Relaxed structures from a DFT study of these cases:
- Zn in place of one Al atom in the top plane of the Al/Sc-terminated Al3Sc(111) surface
- Zn in place of one Al atom 2.5 Å below the Al/Sc-terminated Al3Sc(111) surface
- Zn in place of one Al atom 4.9 Å below the Al/Sc-terminated Al3Sc(111) surface

They can include metastable forms, forms that only their symmetry keeps from distorting, and reference structures, such as a clean host or a free molecule. Many lattices were held, and may come from another functional. Learned potentials proposed many of the starting structures, and made any amorphous part.

A slab (53 Al, 18 Sc and 1 Zn atoms), relaxed in rev-vdW-DF2 with the first 24 atoms held:
72
Lattice="10.0212 0 0 -5.0106 8.6786 0 0 0 25.3" pbc="T T F"
Sc 3.34 0 5.5
Al 8.351 0 5.5
Al 0.835 1.446 5.5
Al 5.846 1.446 5.5
Sc -1.67 2.893 5.5
Al 3.34 2.893 5.5
Al 0.835 4.339 5.5
Al 5.846 4.339 5.5
Al -1.67 5.786 5.5
Sc 3.34 5.786 5.5
Al -4.176 7.232 5.5
Al 0.835 7.232 5.5
Al 1.67 0 7.862
Sc 6.681 0 7.862
Al -0.835 1.446 7.862
Al 4.176 1.446 7.862
Sc 1.67 2.893 7.862
Al 6.681 2.893 7.862
Al -0.835 4.339 7.862
Al 4.175 4.339 7.862
Sc -3.34 5.786 7.862
Al 1.67 5.786 7.862
Al -0.835 7.232 7.862
Al 4.175 7.232 7.862
Sc -0.001 0.001 10.237
Al 5.016 0.001 10.244
Al 7.516 1.447 10.241
Al 2.504 1.452 10.242
Al 0.006 2.893 10.243
Sc 5.012 2.892 10.237
Al -2.508 4.344 10.242
Al 2.506 4.339 10.239
Sc 0.001 5.788 10.238
Al 5.016 5.787 10.242
Al -2.506 7.233 10.239
Al 2.503 7.237 10.244
Sc 3.339 0.003 12.622
Al 8.349 0 12.611
Al 0.833 1.44 12.614
Al 5.845 1.446 12.611
Sc -1.668 2.897 12.621
Al 3.345 2.894 12.608
Al 0.839 4.341 12.605
Al 5.84 4.334 12.614
Al -1.672 5.79 12.605
Sc 3.343 5.787 12.622
Al -4.178 7.237 12.608
Al 0.83 7.225 12.622
Sc 1.676 2.896 14.949
Sc -3.343 5.793 14.949
Al 1.703 0.002 15.024
Sc 6.686 0.012 14.972
Al 4.163 1.428 15.024
Al -0.83 1.468 15.006
Al 6.695 2.909 15.005
Al -0.846 4.323 15.018
Al 4.16 4.369 15.024
Al 1.697 5.785 15.016
Al 4.164 7.213 15.024
Al -0.851 7.255 15.015
Zn 7.557 1.52 17.343
Sc 5.003 2.892 17.311
Sc -0.005 5.78 17.291
Sc 5.011 8.673 17.311
Al 2.507 1.428 17.503
Al -0.013 2.899 17.493
Al -2.496 4.332 17.493
Al 2.51 4.352 17.533
Al 4.992 5.779 17.503
Al -2.499 7.243 17.533
Al 2.51 7.184 17.465
Al -0.048 8.659 17.465

A slab (53 Al, 18 Sc and 1 Zn atoms), relaxed in rev-vdW-DF2 with the first 24 atoms held:
72
Lattice="10.0212 0 0 -5.0106 8.6786 0 0 0 25.3" pbc="T T F"
Sc 3.34 0 5.5
Al 8.351 0 5.5
Al 0.835 1.446 5.5
Al 5.846 1.446 5.5
Sc -1.67 2.893 5.5
Al 3.34 2.893 5.5
Al 0.835 4.339 5.5
Al 5.846 4.339 5.5
Al -1.67 5.786 5.5
Sc 3.34 5.786 5.5
Al -4.176 7.232 5.5
Al 0.835 7.232 5.5
Al 1.67 0 7.862
Sc 6.681 0 7.862
Al -0.835 1.446 7.862
Al 4.176 1.446 7.862
Sc 1.67 2.893 7.862
Al 6.681 2.893 7.862
Al -0.835 4.339 7.862
Al 4.175 4.339 7.862
Sc -3.34 5.786 7.862
Al 1.67 5.786 7.862
Al -0.835 7.232 7.862
Al 4.175 7.232 7.862
Sc 0.002 0.003 10.24
Al 5.015 0 10.242
Al 7.515 1.444 10.236
Al 2.504 1.45 10.242
Al 0.005 2.893 10.241
Sc 5.012 2.896 10.24
Al -2.507 4.344 10.241
Al 2.504 4.338 10.242
Sc -0.001 5.785 10.239
Al 5.015 5.787 10.242
Al -2.505 7.23 10.242
Al 2.504 7.236 10.242
Sc 3.34 0.001 12.62
Al 0.828 1.449 12.622
Al 5.844 1.447 12.609
Al 3.341 2.893 12.61
Sc 8.348 2.888 12.606
Al 0.826 4.341 12.621
Al 5.851 4.335 12.621
Al -1.665 5.779 12.621
Sc 3.341 5.786 12.62
Al -4.177 7.233 12.61
Al 0.835 7.232 12.613
Al 3.34 8.678 12.609
Sc 6.682 0.004 14.949
Al 1.697 0 15.015
Al 4.167 1.42 15.022
Al -0.852 1.488 15.017
Sc 1.676 2.889 14.959
Al 6.725 2.9 15.017
Zn -0.85 4.315 15.029
Al 4.161 4.363 15.014
Al 1.69 5.778 15.02
Sc 6.674 5.79 14.959
Al -0.852 7.246 15.02
Al 4.156 7.212 15.022
Sc -0.002 0.003 17.29
Sc 5.013 2.893 17.29
Sc -0.002 5.784 17.311
Al 4.995 0.002 17.502
Al 2.519 1.431 17.492
Al 7.52 1.456 17.542
Al -0.025 2.898 17.486
Al -2.491 4.321 17.487
Al 2.514 4.362 17.525
Al 4.99 5.791 17.492
Al 2.513 7.22 17.503
Al -2.49 7.252 17.525

A slab (53 Al, 18 Sc and 1 Zn atoms), relaxed in rev-vdW-DF2 with the first 24 atoms held:
72
Lattice="10.0212 0 0 -5.0106 8.6786 0 0 0 25.3" pbc="T T F"
Sc 3.34 0 5.5
Al 8.351 0 5.5
Al 0.835 1.446 5.5
Al 5.846 1.446 5.5
Sc -1.67 2.893 5.5
Al 3.34 2.893 5.5
Al 0.835 4.339 5.5
Al 5.846 4.339 5.5
Al -1.67 5.786 5.5
Sc 3.34 5.786 5.5
Al -4.176 7.232 5.5
Al 0.835 7.232 5.5
Al 1.67 0 7.862
Sc 6.681 0 7.862
Al -0.835 1.446 7.862
Al 4.176 1.446 7.862
Sc 1.67 2.893 7.862
Al 6.681 2.893 7.862
Al -0.835 4.339 7.862
Al 4.175 4.339 7.862
Sc -3.34 5.786 7.862
Al 1.67 5.786 7.862
Al -0.835 7.232 7.862
Al 4.175 7.232 7.862
Sc 0 0.001 10.235
Al 5.016 0.002 10.241
Al 2.503 1.452 10.241
Al 7.513 1.451 10.242
Al 0.004 2.894 10.24
Sc 5.008 2.89 10.226
Al 2.511 4.34 10.242
Sc 0 5.786 10.235
Al -2.503 7.236 10.235
Al 2.504 7.236 10.24
Al 7.505 4.344 10.252
Al 5.02 5.779 10.253
Sc 3.342 0.004 12.618
Al 8.354 0.002 12.603
Al 0.839 1.439 12.611
Al 5.844 1.469 12.604
Sc -1.66 2.892 12.617
Al 3.36 2.904 12.604
Al 0.835 4.343 12.603
Zn 5.847 4.343 12.614
Al -1.682 5.779 12.607
Sc 3.333 5.794 12.617
Al 0.826 7.232 12.611
Al 5.845 7.219 12.608
Sc 6.681 0.002 14.941
Sc 1.67 2.895 14.941
Al 1.697 0.001 15.013
Al 4.159 1.42 15.026
Al -0.851 1.473 15.013
Al 6.703 2.899 15
Al -0.854 4.318 15.016
Al 4.167 4.363 15.001
Sc -3.338 5.792 14.961
Al 1.698 5.786 15.013
Al 4.164 7.206 15.016
Al -0.85 7.257 15.013
Sc -0.001 0.001 17.29
Sc 5.011 2.897 17.287
Sc -0.001 5.787 17.29
Al 4.996 0.005 17.495
Al 2.514 1.438 17.497
Al 7.526 1.47 17.527
Al -0.017 2.895 17.492
Al -2.493 4.322 17.488
Al 2.517 4.361 17.526
Al 4.987 5.789 17.489
Al 2.513 7.22 17.493
Al -2.49 7.261 17.525
